Relaxed structures from a DFT study of an adatom of Mo on free-standing monolayer MoS2 (2H) under 4% biaxial tension

They can include metastable forms and reference structures, such as a clean host or a free molecule. Learned potentials proposed many of the starting structures, and made any amorphous part.

A slab (Mo37S72, charge +2), relaxed in r2SCAN+rVV10:
109
Lattice="19.7951 0 0 -9.8976 17.1431 0 0 0 19" pbc="T T F"
S 6.586 1.91 7.405
S 9.891 1.912 7.383
S 13.188 1.928 7.389
S 16.431 1.893 7.369
S -1.623 4.825 7.362
S 4.931 4.751 7.422
S 8.235 4.762 7.39
S 11.531 4.764 7.379
S 14.824 4.756 7.377
S -3.306 7.639 7.364
S 0.01 7.633 7.391
S 3.298 7.604 7.406
S 6.592 7.606 7.39
S 9.886 7.611 7.375
S 13.185 7.617 7.368
S -4.948 10.475 7.361
S -1.642 10.485 7.367
S 1.659 10.478 7.38
S 4.952 10.466 7.383
S 8.243 10.459 7.379
S 11.54 10.465 7.367
S -6.583 13.316 7.363
S -3.287 13.334 7.366
S 0.011 13.339 7.371
S 3.309 13.33 7.378
S 6.614 13.313 7.389
S 9.882 13.316 7.376
S 8.206 16.138 7.368
S -8.178 16.181 7.361
S -4.931 16.191 7.391
S -1.642 16.197 7.379
S 1.653 16.199 7.378
S 4.936 16.182 7.377
S 0.028 1.92 7.503
S 3.226 1.931 7.53
S 1.637 4.684 7.53
Mo 18.048 2.887 8.84
Mo 9.875 17.041 8.839
Mo 9.902 0.005 8.9
Mo 13.196 0.008 8.9
Mo 8.25 2.86 8.911
Mo 11.535 2.865 8.906
Mo 14.829 2.873 8.922
Mo 6.596 5.712 8.922
Mo 9.89 5.715 8.903
Mo 13.182 5.72 8.896
Mo 16.48 5.735 8.875
Mo -0.011 5.761 8.94
Mo -1.655 8.589 8.892
Mo 1.651 8.586 8.911
Mo 4.953 8.57 8.911
Mo 8.246 8.562 8.902
Mo 11.54 8.566 8.889
Mo 14.838 8.577 8.883
Mo -3.296 11.429 8.883
Mo 0.006 11.436 8.892
Mo 3.306 11.428 8.9
Mo 6.6 11.412 8.906
Mo 9.896 11.412 8.895
Mo 13.198 11.417 8.883
Mo -4.936 14.271 8.892
Mo -1.639 14.286 8.892
Mo 1.658 14.29 8.895
Mo 4.956 14.279 8.9
Mo 8.253 14.261 8.921
Mo 11.558 14.26 8.874
Mo -6.563 17.108 8.939
Mo -3.285 17.136 8.911
Mo 6.575 17.128 8.898
Mo 4.964 2.855 8.952
Mo 3.306 5.727 8.952
Mo 1.584 2.818 9.173
S 6.63 1.893 10.443
S 9.896 1.906 10.426
S 13.176 1.915 10.422
S -1.684 4.79 10.396
S 8.253 4.764 10.432
S 11.537 4.772 10.423
S 14.833 4.792 10.411
S -3.313 7.633 10.403
S 6.603 7.621 10.432
S 9.898 7.618 10.419
S 13.19 7.627 10.407
S -0.015 7.673 10.436
S 3.306 7.651 10.443
S -4.948 10.476 10.403
S -1.652 10.49 10.409
S 1.651 10.493 10.422
S 4.949 10.472 10.426
S 8.252 10.461 10.422
S 11.551 10.465 10.407
S -6.593 13.313 10.402
S -3.288 13.323 10.408
S 0.008 13.337 10.412
S 3.304 13.333 10.417
S 6.597 13.308 10.422
S 9.918 13.305 10.41
S -8.24 16.145 10.395
S -4.909 16.149 10.435
S -1.633 16.182 10.421
S 1.652 16.193 10.417
S 4.932 16.18 10.417
S 3.412 1.829 10.491
S 16.51 1.857 10.487
S 4.966 4.771 10.467
S 1.641 4.896 10.491
S 8.215 16.224 10.486
Mo 18.935 1.406 10.74
S 0.822 2.378 11.639

A slab (Mo37S72, charge +2, net moment 4 μB), relaxed in r2SCAN+rVV10:
109
Lattice="19.7951 0 0 -9.8976 17.1431 0 0 0 19" pbc="T T F"
S 9.898 1.909 7.248
S 8.251 4.763 7.249
S 11.545 4.763 7.249
S -3.303 7.619 7.248
S 0 7.616 7.249
S 3.303 7.619 7.248
S 6.603 7.616 7.248
S 9.898 7.616 7.249
S 13.193 7.616 7.248
S -4.95 10.472 7.248
S -1.65 10.475 7.243
S 1.651 10.475 7.243
S 4.951 10.472 7.248
S -3.301 13.334 7.249
S 0 13.334 7.243
S 3.302 13.334 7.249
S -1.647 16.193 7.248
S 1.648 16.194 7.248
S 0 1.899 7.333
S 3.306 1.908 7.283
S 6.602 1.91 7.258
S 13.194 1.91 7.258
S 16.49 1.908 7.283
S -1.656 4.761 7.269
S 1.657 4.761 7.269
S 4.956 4.761 7.258
S 14.84 4.761 7.259
S 8.252 10.47 7.259
S 11.544 10.47 7.259
S -6.602 13.327 7.269
S 6.602 13.327 7.269
S 9.898 13.325 7.283
S -8.252 16.193 7.333
S -4.945 16.196 7.269
S 4.946 16.196 7.269
S 8.253 16.193 7.333
Mo 3.332 0.007 8.809
Mo 6.613 0.003 8.775
Mo 9.898 0.002 8.765
Mo 13.183 0.003 8.775
Mo 16.464 0.007 8.809
Mo 1.673 2.881 8.809
Mo 4.962 2.864 8.788
Mo 8.254 2.861 8.77
Mo 11.542 2.861 8.77
Mo 14.834 2.864 8.788
Mo 18.123 2.881 8.809
Mo 0 5.722 8.779
Mo 3.31 5.724 8.776
Mo 6.605 5.716 8.77
Mo 9.898 5.714 8.768
Mo 13.191 5.716 8.771
Mo 16.486 5.724 8.776
Mo -1.651 8.573 8.764
Mo 1.651 8.573 8.764
Mo 4.952 8.57 8.766
Mo 8.249 8.564 8.771
Mo 11.547 8.564 8.771
Mo 14.844 8.57 8.766
Mo -3.298 11.426 8.764
Mo 0 11.428 8.76
Mo 3.299 11.426 8.764
Mo 6.595 11.414 8.776
Mo 9.898 11.414 8.788
Mo 13.201 11.414 8.776
Mo -4.942 14.281 8.779
Mo -1.647 14.286 8.764
Mo 1.647 14.286 8.764
Mo 4.942 14.281 8.779
Mo 8.238 14.254 8.809
Mo 11.557 14.254 8.809
Mo 0 0 8.865
S 3.329 1.921 10.315
S 6.619 1.909 10.295
S 9.898 1.906 10.288
S 13.177 1.909 10.295
S 16.467 1.921 10.315
S -1.665 4.8 10.302
S 1.665 4.8 10.302
S 4.963 4.776 10.295
S 8.253 4.764 10.289
S 11.542 4.764 10.289
S 14.833 4.776 10.295
S -3.303 7.63 10.287
S 0 7.632 10.287
S 3.304 7.63 10.287
S 6.6 7.618 10.288
S 9.898 7.613 10.289
S 13.196 7.618 10.288
S -4.94 10.466 10.287
S -1.647 10.477 10.28
S 1.648 10.477 10.28
S 4.941 10.466 10.287
S 8.242 10.456 10.295
S 11.553 10.456 10.296
S -6.572 13.3 10.302
S -3.287 13.326 10.287
S 0 13.331 10.28
S 3.288 13.326 10.287
S 6.573 13.3 10.302
S 9.898 13.299 10.316
S -4.907 16.184 10.302
S -1.637 16.188 10.287
S 1.638 16.188 10.287
S 4.908 16.184 10.302
S 0.001 1.994 10.353
S -8.17 16.146 10.353
S 8.171 16.145 10.353
Mo 0 -0.001 11.757

A slab (Mo37S72, charge +2, net moment 2 μB), relaxed in r2SCAN+rVV10:
109
Lattice="19.7951 0 0 -9.8976 17.1431 0 0 0 19" pbc="T T F"
S 6.58 1.909 7.343
S 9.888 1.908 7.322
S 13.187 1.922 7.323
S 16.432 1.893 7.302
S -1.623 4.823 7.284
S 8.231 4.757 7.326
S 11.53 4.759 7.312
S 14.825 4.753 7.305
S -3.301 7.638 7.292
S 0.013 7.616 7.332
S 3.295 7.598 7.342
S 6.588 7.604 7.326
S 9.884 7.609 7.309
S 13.186 7.615 7.298
S -4.946 10.476 7.293
S -1.639 10.481 7.306
S 1.659 10.473 7.321
S 4.948 10.464 7.321
S 8.238 10.46 7.312
S 11.54 10.466 7.297
S -6.581 13.319 7.292
S -3.289 13.338 7.306
S 0.012 13.339 7.314
S 3.311 13.333 7.32
S 6.61 13.314 7.323
S 9.881 13.316 7.305
S 8.207 16.139 7.301
S -8.18 16.18 7.284
S -4.944 16.201 7.333
S -1.646 16.198 7.321
S 1.656 16.199 7.32
S 4.948 16.189 7.322
S 3.225 1.937 7.449
S 1.642 4.678 7.448
S 4.929 4.749 7.359
S 0.015 1.911 7.487
Mo 9.901 0.003 8.838
Mo 13.2 0.009 8.838
Mo 8.245 2.857 8.846
Mo 11.534 2.863 8.839
Mo 18.015 2.909 8.777
Mo 9.888 5.713 8.833
Mo 13.181 5.718 8.822
Mo 16.479 5.736 8.803
Mo -1.653 8.581 8.825
Mo 1.651 8.578 8.848
Mo 4.949 8.567 8.846
Mo 8.243 8.562 8.833
Mo 11.54 8.566 8.816
Mo 14.84 8.575 8.81
Mo -3.296 11.429 8.816
Mo 0.007 11.433 8.829
Mo 3.306 11.428 8.838
Mo 6.598 11.412 8.839
Mo 9.895 11.41 8.822
Mo 13.199 11.419 8.81
Mo -4.941 14.275 8.825
Mo -1.641 14.287 8.829
Mo 1.66 14.29 8.833
Mo 4.96 14.281 8.838
Mo 11.559 14.258 8.802
Mo 9.879 17.001 8.777
Mo -3.291 17.138 8.848
Mo 6.59 17.137 8.841
Mo 4.957 2.856 8.889
Mo 14.824 2.873 8.852
Mo -0.007 5.737 8.875
Mo 3.304 5.72 8.888
Mo 6.595 5.71 8.856
Mo 8.253 14.256 8.851
Mo -6.58 17.123 8.875
Mo 1.622 2.84 9.087
S -1.694 4.784 10.332
S 11.538 4.771 10.349
S 14.832 4.793 10.336
S -3.314 7.629 10.33
S 9.898 7.618 10.344
S 13.191 7.625 10.331
S -4.95 10.474 10.327
S -1.653 10.483 10.338
S 8.253 10.462 10.349
S 11.551 10.465 10.331
S -6.596 13.313 10.33
S -3.293 13.324 10.338
S 0.007 13.336 10.346
S 9.918 13.303 10.336
S -8.25 16.138 10.332
S 3.393 1.849 10.432
S 6.623 1.894 10.377
S 9.895 1.905 10.358
S 13.178 1.916 10.356
S 16.504 1.887 10.424
S 4.965 4.769 10.397
S 8.252 4.762 10.362
S 1.649 4.869 10.431
S 3.304 7.643 10.377
S 6.602 7.62 10.361
S -0.015 7.654 10.367
S 1.651 10.488 10.355
S 4.95 10.471 10.358
S 3.307 13.334 10.352
S 6.6 13.309 10.356
S -4.925 16.158 10.368
S -1.638 16.183 10.355
S 1.656 16.194 10.353
S 4.947 16.188 10.354
S 8.238 16.203 10.423
Mo 18.936 1.406 10.73
S 0.769 2.352 11.716

A slab (Mo37S72, net moment 2 μB), relaxed in r2SCAN+rVV10:
109
Lattice="19.7951 0 0 -9.8976 17.1431 0 0 0 19" pbc="T T F"
S 16.358 1.898 7.42
S -1.665 5.001 7.369
S 13.171 7.627 7.447
S -3.318 7.734 7.42
S 11.541 10.45 7.447
S -4.928 10.488 7.434
S -6.508 13.26 7.421
S -8.048 16.058 7.369
S 8.173 16.076 7.42
S 6.58 1.905 7.52
S 9.877 1.908 7.491
S 13.154 1.922 7.478
S 4.915 4.742 7.549
S 8.216 4.754 7.501
S 11.507 4.761 7.474
S 14.795 4.79 7.454
S 3.29 7.603 7.52
S 6.575 7.596 7.501
S 9.868 7.602 7.473
S 0.02 7.667 7.497
S 8.227 10.443 7.474
S -1.622 10.514 7.454
S 1.665 10.487 7.486
S 4.942 10.457 7.491
S -3.253 13.338 7.454
S 0.023 13.347 7.473
S 3.302 13.326 7.48
S 6.592 13.288 7.478
S 9.896 13.276 7.454
S -4.897 16.184 7.497
S -1.633 16.198 7.486
S 1.644 16.197 7.48
S 4.909 16.168 7.466
S 3.216 1.923 7.668
S 1.624 4.681 7.668
S -0.087 1.855 8.093
Mo 17.796 3.178 8.855
Mo -3.351 5.859 8.929
Mo -8.148 14.169 8.929
Mo 10.002 16.681 8.855
Mo 9.903 0.002 9.007
Mo 13.182 0.004 8.995
Mo 8.242 2.854 9.022
Mo 11.521 2.865 9.004
Mo 14.795 2.873 8.987
Mo 6.585 5.707 9.035
Mo 9.875 5.711 9.001
Mo 13.161 5.734 8.973
Mo -0.043 5.805 9.039
Mo -4.964 8.61 8.956
Mo -1.66 8.634 8.98
Mo 1.652 8.605 9.021
Mo 4.943 8.569 9.022
Mo 8.234 8.554 9.001
Mo 11.532 8.563 8.972
Mo -6.573 11.396 8.956
Mo -3.279 11.441 8.97
Mo 3.303 11.432 9.007
Mo 6.592 11.403 9.004
Mo 9.897 11.388 8.973
Mo 0.014 11.45 8.994
Mo -4.9 14.245 8.98
Mo 8.236 14.234 8.987
Mo -1.624 14.287 8.994
Mo 1.66 14.292 8.999
Mo 4.945 14.272 8.995
Mo -6.542 17.061 9.04
Mo -3.268 17.129 9.021
Mo 6.535 17.107 8.978
Mo 4.97 2.842 9.079
Mo 3.296 5.741 9.079
Mo 1.683 2.877 9.367
Mo 18.965 1.426 10.294
S 9.895 1.904 10.531
S 13.174 1.918 10.513
S 16.517 1.88 10.548
S 8.247 4.761 10.538
S 11.533 4.777 10.512
S 14.825 4.817 10.462
S -1.771 4.921 10.484
S 6.597 7.619 10.538
S 9.893 7.617 10.509
S 13.185 7.636 10.483
S -3.335 7.703 10.486
S -0.031 7.706 10.533
S -4.938 10.483 10.485
S -1.647 10.513 10.505
S 1.651 10.507 10.53
S 4.947 10.475 10.531
S 8.253 10.457 10.511
S 11.556 10.458 10.483
S -6.543 13.261 10.486
S -3.266 13.318 10.505
S 0.017 13.343 10.517
S 3.305 13.336 10.521
S 6.599 13.308 10.512
S 9.935 13.287 10.462
S -8.171 16.006 10.484
S -4.889 16.12 10.534
S -1.622 16.176 10.53
S 1.654 16.195 10.521
S 4.924 16.176 10.507
S 8.236 16.222 10.548
S 3.441 1.8 10.633
S 6.637 1.883 10.559
S 4.957 4.767 10.582
S 1.629 4.938 10.633
S 3.299 7.664 10.559
S 0.676 2.296 11.631

A slab (Mo37S72, net moment 2 μB), relaxed in r2SCAN+rVV10:
109
Lattice="19.7951 0 0 -9.8976 17.1431 0 0 0 19" pbc="T T F"
S 0 2.22 7.696
S -1.628 16.177 7.847
S 1.629 16.177 7.848
S 3.348 1.882 7.89
S 6.616 1.921 7.869
S 9.898 1.921 7.861
S 13.18 1.921 7.869
S 16.448 1.882 7.89
S -1.684 4.823 7.866
S 1.685 4.823 7.866
S 4.967 4.778 7.887
S 8.256 4.786 7.884
S 11.54 4.786 7.884
S 14.829 4.778 7.887
S -3.31 7.633 7.885
S 0 7.628 7.877
S 3.311 7.633 7.885
S 6.615 7.638 7.908
S 9.898 7.646 7.919
S 13.181 7.638 7.908
S -4.947 10.464 7.905
S -1.648 10.463 7.877
S 1.649 10.463 7.877
S 4.947 10.464 7.905
S -3.283 13.308 7.88
S 0 13.311 7.86
S 3.284 13.308 7.88
S -4.896 16.168 7.903
S 4.897 16.168 7.903
S 8.273 10.504 7.962
S 11.523 10.504 7.962
S -6.581 13.303 7.964
S 6.582 13.303 7.964
S -8.107 16.089 7.957
S 8.108 16.089 7.957
S 9.898 13.39 8.088
Mo 0.001 0.157 8.925
Mo 6.66 0 9.38
Mo 9.898 -0.001 9.368
Mo 13.135 0 9.38
Mo 1.699 2.909 9.353
Mo 4.972 2.867 9.399
Mo 8.259 2.87 9.388
Mo 11.537 2.87 9.388
Mo 14.824 2.867 9.399
Mo 18.097 2.909 9.353
Mo -3.314 5.739 9.401
Mo 0 5.731 9.388
Mo 3.315 5.739 9.401
Mo 6.61 5.724 9.411
Mo 9.898 5.725 9.415
Mo 13.186 5.724 9.411
Mo -4.944 8.566 9.42
Mo -1.648 8.569 9.402
Mo 1.649 8.569 9.401
Mo 4.944 8.566 9.42
Mo 8.251 8.578 9.449
Mo 11.545 8.578 9.449
Mo -3.278 11.411 9.408
Mo 0 11.415 9.392
Mo 3.278 11.411 9.408
Mo -4.884 14.254 9.431
Mo -1.629 14.273 9.382
Mo 1.63 14.273 9.382
Mo 4.884 14.254 9.431
Mo -6.565 11.394 9.456
Mo 6.565 11.394 9.456
Mo 9.898 11.442 9.522
Mo -6.482 17.129 9.463
Mo 6.483 17.129 9.463
Mo -8.127 14.236 9.586
Mo 8.127 14.236 9.585
S 0 1.821 10.722
S 3.32 1.929 10.911
S 6.627 1.91 10.904
S 9.898 1.904 10.897
S 13.169 1.91 10.904
S 16.476 1.929 10.911
S -1.66 4.776 10.896
S 1.661 4.776 10.896
S 4.961 4.769 10.92
S 8.254 4.76 10.923
S 11.542 4.76 10.923
S 14.835 4.769 10.92
S -3.292 7.621 10.931
S 0 7.616 10.918
S 3.293 7.621 10.931
S 6.593 7.612 10.944
S 13.203 7.612 10.944
S -4.904 10.445 10.95
S 4.905 10.445 10.949
S -1.633 10.464 10.922
S 1.634 10.464 10.922
S -3.237 13.312 10.93
S 0 13.322 10.905
S 3.238 13.312 10.93
S -4.794 16.188 10.929
S -1.611 16.185 10.897
S 1.612 16.185 10.897
S 4.795 16.188 10.929
S 9.898 7.61 10.956
S 8.228 10.459 10.992
S 11.568 10.459 10.992
S -6.46 13.233 11.002
S 6.461 13.232 11.002
S 9.898 13.358 11.077
Mo 9.898 16.541 11.072
S -7.677 15.954 11.304
S 7.678 15.954 11.303

A slab (Mo37S72, net moment 4 μB), relaxed in r2SCAN+rVV10:
109
Lattice="19.7951 0 0 -9.8976 17.1431 0 0 0 19" pbc="T T F"
S 6.588 1.909 7.439
S 9.886 1.909 7.408
S 13.179 1.909 7.398
S 16.473 1.918 7.4
S 0.006 1.971 7.437
S -1.656 4.793 7.4
S 1.667 4.761 7.44
S 4.948 4.751 7.447
S 8.239 4.765 7.424
S 11.534 4.77 7.406
S 14.834 4.774 7.398
S -3.3 7.63 7.397
S 0.009 7.622 7.41
S 3.308 7.616 7.427
S 6.6 7.618 7.432
S 9.89 7.624 7.424
S 13.186 7.627 7.408
S -4.944 10.476 7.409
S -1.642 10.476 7.403
S 1.658 10.471 7.41
S 4.955 10.47 7.427
S 8.257 10.482 7.447
S 11.538 10.483 7.439
S -3.296 13.331 7.42
S 0.004 13.327 7.403
S 3.302 13.324 7.41
S 6.607 13.318 7.439
S -1.647 16.186 7.409
S 1.64 16.185 7.397
S 4.919 16.181 7.4
S 8.194 16.152 7.437
S 3.305 1.871 7.5
S -6.602 13.341 7.472
S 9.929 13.344 7.5
S -4.958 16.189 7.472
S -8.28 16.209 7.63
Mo 13.175 -0.001 8.916
Mo 16.433 0.007 8.923
Mo 19.649 0.084 8.921
Mo 8.25 2.86 8.941
Mo 11.538 2.861 8.921
Mo 14.826 2.869 8.915
Mo 18.107 2.907 8.923
Mo -3.31 5.733 8.916
Mo -0.003 5.728 8.935
Mo 9.894 5.716 8.936
Mo 13.188 5.72 8.921
Mo -4.946 8.57 8.922
Mo -1.647 8.574 8.921
Mo 1.653 8.574 8.935
Mo 4.949 8.571 8.948
Mo 11.546 8.568 8.941
Mo -6.579 11.403 8.95
Mo -3.285 11.42 8.928
Mo 0.007 11.425 8.924
Mo 3.299 11.424 8.935
Mo -1.635 14.278 8.928
Mo 1.649 14.282 8.921
Mo 4.936 14.281 8.935
Mo 0.003 17.141 8.922
Mo 1.669 2.886 8.983
Mo 4.958 2.858 8.984
Mo 3.303 5.725 8.957
Mo 6.6 5.716 8.952
Mo 8.247 8.569 8.952
Mo 6.59 11.419 8.957
Mo 9.901 11.42 8.984
Mo -4.916 14.267 8.971
Mo 8.233 14.254 8.983
Mo -3.267 17.139 8.95
Mo -8.209 14.238 9.061
Mo -6.537 17.133 9.062
S 9.904 1.902 10.445
S 13.183 1.909 10.433
S 16.461 1.924 10.431
S -1.674 4.798 10.444
S 11.547 4.762 10.443
S 14.835 4.772 10.433
S -3.3 7.626 10.438
S -0.004 7.629 10.448
S 13.202 7.614 10.445
S -1.639 10.47 10.443
S 0.011 13.327 10.443
S 3.288 13.332 10.448
S 1.644 16.188 10.438
S 4.906 16.194 10.444
S 3.314 1.93 10.525
S 6.625 1.903 10.475
S -0.04 1.982 10.486
S 1.646 4.801 10.476
S 4.956 4.777 10.481
S 8.255 4.762 10.461
S 3.297 7.632 10.466
S 6.598 7.619 10.469
S 9.9 7.613 10.461
S -4.924 10.453 10.452
S 1.648 10.477 10.45
S 4.937 10.472 10.466
S 8.239 10.462 10.481
S 11.562 10.454 10.475
S -6.525 13.246 10.501
S -3.26 13.311 10.462
S 6.562 13.317 10.476
S 9.883 13.307 10.525
S -4.836 16.171 10.502
S -1.617 16.18 10.452
S 8.162 16.186 10.486
S -7.797 15.929 10.866
Mo -9.655 17.004 11.603

A slab (Mo37S72, net moment 6 μB), relaxed in r2SCAN+rVV10:
109
Lattice="19.7951 0 0 -9.8976 17.1431 0 0 0 19" pbc="T T F"
S 0.005 1.909 7.276
S 3.305 1.905 7.268
S 6.601 1.906 7.261
S 9.895 1.906 7.261
S 13.191 1.904 7.27
S 16.491 1.908 7.277
S -1.65 4.761 7.259
S 1.653 4.763 7.259
S 4.951 4.76 7.259
S 8.248 4.759 7.261
S 11.545 4.76 7.26
S 14.843 4.763 7.26
S -3.3 7.619 7.254
S 0 7.619 7.253
S 3.3 7.616 7.259
S 6.601 7.614 7.268
S 9.895 7.614 7.269
S 13.196 7.616 7.26
S -4.949 10.476 7.26
S -1.65 10.476 7.254
S 1.65 10.477 7.26
S 4.948 10.47 7.277
S 8.248 10.466 7.291
S 11.548 10.47 7.277
S -6.592 13.336 7.277
S -3.296 13.336 7.259
S -0.002 13.336 7.26
S 3.294 13.336 7.278
S 6.606 13.337 7.343
S 9.891 13.337 7.343
S -8.238 16.196 7.29
S -4.946 16.195 7.269
S -1.65 16.193 7.26
S 1.647 16.195 7.269
S 4.94 16.196 7.292
S 8.247 16.183 7.342
Mo 0.028 0.027 8.811
Mo 3.315 0.009 8.795
Mo 6.604 0.003 8.779
Mo 9.892 0.003 8.78
Mo 13.181 0.008 8.796
Mo 16.469 0.027 8.814
Mo -1.65 2.869 8.787
Mo 1.658 2.867 8.783
Mo 4.954 2.86 8.779
Mo 8.248 2.857 8.777
Mo 11.542 2.86 8.78
Mo 14.838 2.867 8.785
Mo -3.3 5.718 8.773
Mo 0 5.718 8.772
Mo 3.301 5.713 8.774
Mo 6.598 5.708 8.779
Mo 9.898 5.708 8.78
Mo 13.195 5.713 8.775
Mo -4.946 8.569 8.773
Mo -1.65 8.571 8.769
Mo 1.647 8.569 8.772
Mo 4.944 8.559 8.784
Mo 8.248 8.553 8.796
Mo 11.552 8.559 8.785
Mo -6.587 11.422 8.787
Mo -3.296 11.427 8.773
Mo -0.004 11.427 8.773
Mo 3.288 11.422 8.788
Mo 6.589 11.391 8.813
Mo 9.908 11.392 8.813
Mo -8.21 14.296 8.812
Mo -4.935 14.288 8.784
Mo -1.649 14.287 8.775
Mo 1.637 14.288 8.785
Mo 4.912 14.296 8.813
Mo 8.249 14.286 8.864
S 0.012 1.941 10.308
S 3.311 1.918 10.302
S 6.603 1.908 10.295
S 9.893 1.907 10.295
S 13.185 1.918 10.303
S 16.485 1.942 10.309
S -1.65 4.775 10.293
S 1.653 4.773 10.292
S 4.948 4.762 10.294
S 8.248 4.756 10.295
S 11.547 4.762 10.295
S 14.843 4.773 10.293
S -3.296 7.62 10.288
S -0.003 7.621 10.287
S 3.291 7.611 10.292
S 6.593 7.601 10.302
S 9.903 7.602 10.302
S 13.205 7.611 10.293
S 4.923 10.447 10.309
S 8.248 10.443 10.319
S 11.574 10.447 10.309
S -4.937 10.469 10.294
S -1.65 10.472 10.288
S 1.638 10.469 10.294
S -6.56 13.325 10.309
S -3.288 13.33 10.293
S -0.011 13.33 10.293
S 3.261 13.325 10.309
S -8.219 16.208 10.318
S -4.931 16.194 10.302
S -1.65 16.19 10.295
S 1.632 16.194 10.303
S 4.921 16.206 10.319
S 6.516 13.285 10.37
S 9.981 13.286 10.37
S 8.25 16.287 10.37
Mo 8.248 14.286 11.747

A slab (Mo37S72), relaxed in r2SCAN+rVV10:
109
Lattice="19.7951 0 0 -9.8976 17.1431 0 0 0 19" pbc="T T F"
S 0 2.142 7.716
S 3.376 1.896 7.905
S 6.634 1.94 7.888
S 9.898 1.941 7.882
S 13.162 1.94 7.889
S 16.42 1.896 7.906
S -1.679 4.763 7.914
S 1.679 4.763 7.913
S 4.975 4.792 7.921
S 8.262 4.815 7.92
S 11.534 4.815 7.92
S 14.821 4.792 7.922
S -3.307 7.606 7.927
S 0 7.582 7.92
S 3.308 7.607 7.927
S -1.644 10.43 7.906
S 1.644 10.43 7.906
S -4.945 10.454 7.94
S 4.945 10.454 7.94
S -3.254 13.287 7.892
S 0 13.286 7.874
S 3.254 13.287 7.892
S -7.998 16.094 7.929
S 7.999 16.094 7.929
S -4.835 16.165 7.901
S -1.609 16.174 7.856
S 1.61 16.174 7.856
S 4.836 16.165 7.901
S 6.625 7.661 7.953
S 9.898 7.683 7.97
S 13.171 7.661 7.954
S 8.296 10.55 8.015
S 11.5 10.55 8.015
S -6.532 13.303 7.966
S 6.532 13.303 7.966
S 9.898 13.47 8.165
Mo -9.897 17.141 8.824
Mo 6.692 0.005 9.388
Mo 9.898 0.005 9.381
Mo 13.104 0.005 9.388
Mo 1.701 2.828 9.39
Mo 18.095 2.828 9.391
Mo 4.989 2.878 9.423
Mo 8.267 2.888 9.412
Mo 11.529 2.888 9.413
Mo 14.807 2.877 9.424
Mo 0 5.678 9.432
Mo 3.311 5.71 9.441
Mo 6.615 5.741 9.45
Mo 16.485 5.71 9.441
Mo -1.645 8.54 9.439
Mo 1.645 8.54 9.439
Mo -3.264 11.399 9.433
Mo 0 11.394 9.416
Mo 3.265 11.399 9.433
Mo -4.839 14.25 9.441
Mo 4.839 14.249 9.441
Mo -1.614 14.263 9.394
Mo 1.614 14.263 9.394
Mo 3.491 0.008 9.46
Mo 16.305 0.007 9.46
Mo 13.181 5.741 9.45
Mo 9.898 5.753 9.457
Mo -4.94 8.561 9.46
Mo 4.94 8.561 9.46
Mo 8.254 8.614 9.5
Mo 11.541 8.614 9.501
Mo -6.557 11.415 9.486
Mo 6.557 11.415 9.486
Mo 9.898 11.52 9.575
Mo -8.008 14.301 9.62
Mo 8.008 14.3 9.62
S 0.001 1.552 10.68
S 3.354 1.918 10.939
S 6.645 1.914 10.923
S 9.898 1.911 10.918
S 13.151 1.914 10.923
S 16.443 1.917 10.94
S -1.653 4.703 10.931
S 1.654 4.704 10.931
S -3.209 13.305 10.948
S 0 13.309 10.924
S 3.209 13.304 10.947
S -4.743 16.19 10.936
S -1.595 16.182 10.909
S 1.596 16.182 10.909
S 4.744 16.189 10.937
Mo 9.897 16.166 10.897
S 4.969 4.769 10.957
S 8.258 4.775 10.959
S 11.538 4.775 10.959
S 14.827 4.769 10.957
S -3.287 7.598 10.97
S 0 7.576 10.956
S 3.288 7.598 10.969
S 6.595 7.629 10.987
S 9.898 7.639 11.006
S 13.201 7.629 10.987
S -4.897 10.448 10.978
S -1.628 10.445 10.951
S 1.628 10.445 10.951
S 4.897 10.448 10.978
S 8.233 10.516 11.035
S 11.563 10.517 11.035
S -6.4 13.251 11.031
S 6.4 13.25 11.031
S 9.897 13.604 11.131
S -7.609 16.018 11.283
S 7.609 16.017 11.284
